Relaxed surfaces of PdPt3Pb4 (P-3m1)

Miller indices refer to the conventional cell with roughly a = 4.3 Å, c = 11.0 Å. A slab's termination, or an adsorbate's site, needn't be the most stable one. Unless it was free, the lattice is the bulk crystal's, which may come from another functional.

A (10-10) slab (12 Pb, 3 Pd and 9 Pt atoms), relaxed in RPBE:
24
Lattice="4.4234 0 0 0 11.2231 0 0 0 24.6354" pbc="T T F"
Pb 0 4.2 7.314
Pb 0 9.733 7.349
Pt 2.212 5.625 8.547
Pd 2.212 0.005 8.554
Pt 2.212 2.808 8.598
Pt 2.212 8.388 8.579
Pb 0 1.396 9.756
Pb 0 6.988 9.782
Pb 2.212 4.21 11.048
Pb 2.212 9.807 11.037
Pd 0 0 12.318
Pt 0 2.803 12.311
Pt 0 5.612 12.318
Pt 0 8.42 12.324
Pb 2.212 1.416 13.598
Pb 2.212 7.013 13.587
Pb 0 4.235 14.853
Pb 0 9.827 14.879
Pt 2.212 8.415 16.037
Pt 2.212 2.836 16.056
Pt 2.212 5.598 16.088
Pd 2.212 11.218 16.081
Pb 0 1.49 17.286
Pb 0 7.023 17.321

A (10-10) slab with H added as an adsorbate (1 H, 24 Pb, 6 Pd and 18 Pt atoms), relaxed in RPBE with the first 28 atoms held:
49
Lattice="8.8468 0 0 0 11.2231 0 0 0 24.6354" pbc="T T F"
Pb 0 4.2 6.064
Pb 4.423 4.2 6.064
Pb 0 9.733 6.099
Pb 4.423 9.733 6.099
Pd 2.212 0.005 7.304
Pd 6.635 0.005 7.304
Pt 2.212 2.808 7.348
Pt 6.635 2.808 7.348
Pt 2.212 5.625 7.297
Pt 6.635 5.625 7.297
Pt 2.212 8.388 7.329
Pt 6.635 8.388 7.329
Pb 0 1.396 8.506
Pb 4.423 1.396 8.506
Pb 0 6.988 8.532
Pb 4.423 6.988 8.532
Pb 2.212 4.21 9.798
Pb 6.635 4.21 9.798
Pb 2.212 9.807 9.787
Pb 6.635 9.807 9.787
Pd 0 0 11.068
Pd 4.423 0 11.068
Pt 0 2.803 11.061
Pt 4.423 2.803 11.061
Pt 0 5.612 11.068
Pt 4.423 5.612 11.068
Pt 0 8.42 11.074
Pt 4.423 8.42 11.074
Pb 2.212 1.396 12.341
Pb 6.635 1.417 12.347
Pb 2.212 7.036 12.345
Pb 6.635 6.999 12.328
Pb 0 4.229 13.596
Pb 4.423 4.229 13.596
Pb 4.434 9.814 13.641
Pb 8.837 9.814 13.641
Pt 2.212 2.819 14.785
Pt 6.635 2.828 14.815
Pt 2.212 5.6 14.814
Pt 6.635 5.58 14.845
Pt 6.635 8.398 14.8
Pd 6.635 11.211 14.848
Pd 2.212 0.012 14.959
Pt 2.212 8.384 14.957
H 2.212 9.734 15.975
Pb 4.433 1.54 16.06
Pb 8.838 1.54 16.06
Pb 4.443 6.937 16.108
Pb 8.827 6.937 16.108

A (10-10) slab with H added as an adsorbate (1 H, 24 Pb, 6 Pd and 18 Pt atoms), relaxed in RPBE with the first 28 atoms held:
49
Lattice="8.8468 0 0 0 11.2231 0 0 0 24.6354" pbc="T T F"
Pb 0 4.2 6.064
Pb 4.423 4.2 6.064
Pb 0 9.733 6.099
Pb 4.423 9.733 6.099
Pd 2.212 0.005 7.304
Pd 6.635 0.005 7.304
Pt 2.212 2.808 7.348
Pt 6.635 2.808 7.348
Pt 2.212 5.625 7.297
Pt 6.635 5.625 7.297
Pt 2.212 8.388 7.329
Pt 6.635 8.388 7.329
Pb 0 1.396 8.506
Pb 4.423 1.396 8.506
Pb 0 6.988 8.532
Pb 4.423 6.988 8.532
Pb 2.212 4.21 9.798
Pb 6.635 4.21 9.798
Pb 2.212 9.807 9.787
Pb 6.635 9.807 9.787
Pd 0 0 11.068
Pd 4.423 0 11.068
Pt 0 2.803 11.061
Pt 4.423 2.803 11.061
Pt 0 5.612 11.068
Pt 4.423 5.612 11.068
Pt 0 8.42 11.074
Pt 4.423 8.42 11.074
Pb 6.635 1.424 12.338
Pb 2.212 1.463 12.348
Pb 2.212 6.988 12.328
Pb 6.635 7.006 12.331
Pb 0.011 4.243 13.627
Pb 4.413 4.243 13.627
Pb 0.002 9.82 13.616
Pb 4.421 9.82 13.616
Pd 2.212 0.003 14.788
Pt 6.635 2.834 14.811
Pt 2.212 8.399 14.763
Pt 6.635 8.42 14.787
Pd 6.635 11.208 14.822
Pt 6.635 5.598 14.854
Pt 2.212 2.795 14.954
Pt 2.212 5.644 15.022
H 2.212 4.21 16.007
Pb 4.454 1.42 16.053
Pb 8.816 1.42 16.053
Pb 4.454 7.088 16.115
Pb 8.816 7.088 16.115

A (10-10) slab with S added as an adsorbate (24 Pb, 6 Pd, 18 Pt and 1 S atoms), relaxed in RPBE with the first 28 atoms held:
49
Lattice="8.8468 0 0 0 11.2231 0 0 0 24.6354" pbc="T T F"
Pb 0 4.2 6.064
Pb 4.423 4.2 6.064
Pb 0 9.733 6.099
Pb 4.423 9.733 6.099
Pd 2.212 0.005 7.304
Pd 6.635 0.005 7.304
Pt 2.212 2.808 7.348
Pt 6.635 2.808 7.348
Pt 2.212 5.625 7.297
Pt 6.635 5.625 7.297
Pt 2.212 8.388 7.329
Pt 6.635 8.388 7.329
Pb 0 1.396 8.506
Pb 4.423 1.396 8.506
Pb 0 6.988 8.532
Pb 4.423 6.988 8.532
Pb 2.212 4.21 9.798
Pb 6.635 4.21 9.798
Pb 2.212 9.807 9.787
Pb 6.635 9.807 9.787
Pd 0 0 11.068
Pd 4.423 0 11.068
Pt 0 2.803 11.061
Pt 4.423 2.803 11.061
Pt 0 5.612 11.068
Pt 4.423 5.612 11.068
Pt 0 8.42 11.074
Pt 4.423 8.42 11.074
Pb 6.634 1.431 12.338
Pb 6.634 7.005 12.322
Pb 2.211 1.498 12.396
Pb 2.211 6.964 12.379
Pb 4.416 4.247 13.644
Pb 8.836 4.246 13.639
Pb 0.007 9.838 13.595
Pb 4.404 9.84 13.594
Pt 6.627 8.443 14.748
Pt 6.629 2.835 14.831
Pt 2.206 8.457 14.775
Pd 2.204 11.208 14.824
Pd 6.631 11.206 14.795
Pt 6.629 5.623 14.875
Pt 2.21 2.759 14.95
Pt 2.202 5.701 15.013
Pb 4.48 1.41 16.117
Pb 8.777 1.423 16.133
Pb 4.471 7.14 16.156
Pb 8.781 7.143 16.165
S 2.112 4.206 16.788

A (10-10) slab with S added as an adsorbate (24 Pb, 6 Pd, 18 Pt and 1 S atoms), relaxed in RPBE with the first 28 atoms held:
49
Lattice="8.8468 0 0 0 11.2231 0 0 0 24.6354" pbc="T T F"
Pb 0 4.2 6.064
Pb 4.423 4.2 6.064
Pb 0 9.733 6.099
Pb 4.423 9.733 6.099
Pd 2.212 0.005 7.304
Pd 6.635 0.005 7.304
Pt 2.212 2.808 7.348
Pt 6.635 2.808 7.348
Pt 2.212 5.625 7.297
Pt 6.635 5.625 7.297
Pt 2.212 8.388 7.329
Pt 6.635 8.388 7.329
Pb 0 1.396 8.506
Pb 4.423 1.396 8.506
Pb 0 6.988 8.532
Pb 4.423 6.988 8.532
Pb 2.212 4.21 9.798
Pb 6.635 4.21 9.798
Pb 2.212 9.807 9.787
Pb 6.635 9.807 9.787
Pd 0 0 11.068
Pd 4.423 0 11.068
Pt 0 2.803 11.061
Pt 4.423 2.803 11.061
Pt 0 5.612 11.068
Pt 4.423 5.612 11.068
Pt 0 8.42 11.074
Pt 4.423 8.42 11.074
Pb 6.624 1.42 12.338
Pb 6.625 6.994 12.319
Pb 2.207 1.415 12.368
Pb 2.202 7.079 12.403
Pb 4.37 4.225 13.585
Pb 8.811 4.226 13.593
Pb 4.374 9.795 13.65
Pb 8.716 9.812 13.626
Pt 6.602 2.821 14.788
Pt 2.16 2.862 14.824
Pt 6.577 5.571 14.806
Pt 6.562 8.372 14.806
Pd 2.205 0.049 14.885
Pd 6.553 0 14.86
Pt 2.155 5.596 14.852
Pt 2.118 8.39 14.989
Pb 4.395 1.588 16.089
Pb 4.392 6.917 16.124
Pb 8.805 1.505 16.168
Pb 8.739 6.898 16.215
S 1.465 9.88 16.655

A (10-10) slab with S added as an adsorbate (24 Pb, 6 Pd, 18 Pt and 1 S atoms), relaxed in RPBE with the first 28 atoms held:
49
Lattice="8.8468 0 0 0 11.2231 0 0 0 24.6354" pbc="T T F"
Pb 0 4.2 6.064
Pb 4.423 4.2 6.064
Pb 0 9.733 6.099
Pb 4.423 9.733 6.099
Pd 2.212 0.005 7.304
Pd 6.635 0.005 7.304
Pt 2.212 2.808 7.348
Pt 6.635 2.808 7.348
Pt 2.212 5.625 7.297
Pt 6.635 5.625 7.297
Pt 2.212 8.388 7.329
Pt 6.635 8.388 7.329
Pb 0 1.396 8.506
Pb 4.423 1.396 8.506
Pb 0 6.988 8.532
Pb 4.423 6.988 8.532
Pb 2.212 4.21 9.798
Pb 6.635 4.21 9.798
Pb 2.212 9.807 9.787
Pb 6.635 9.807 9.787
Pd 0 0 11.068
Pd 4.423 0 11.068
Pt 0 2.803 11.061
Pt 4.423 2.803 11.061
Pt 0 5.612 11.068
Pt 4.423 5.612 11.068
Pt 0 8.42 11.074
Pt 4.423 8.42 11.074
Pb 2.236 1.428 12.333
Pb 6.61 1.428 12.333
Pb 2.217 7.033 12.4
Pb 6.629 7.033 12.4
Pb 0 4.217 13.571
Pb 4.423 4.236 13.612
Pb 0 9.928 13.572
Pb 4.423 9.569 13.776
Pt 2.198 2.806 14.809
Pt 6.649 2.806 14.809
Pd 2.256 11.196 14.797
Pd 6.591 11.196 14.797
Pt 2.241 5.564 14.924
Pt 6.606 5.564 14.924
Pt 1.995 8.35 14.988
Pt 6.851 8.35 14.988
Pb 0 1.407 16.034
Pb 4.423 1.467 15.998
Pb 4.423 7.04 16.104
S 0 8.489 16.323
Pb 0 5.842 16.653
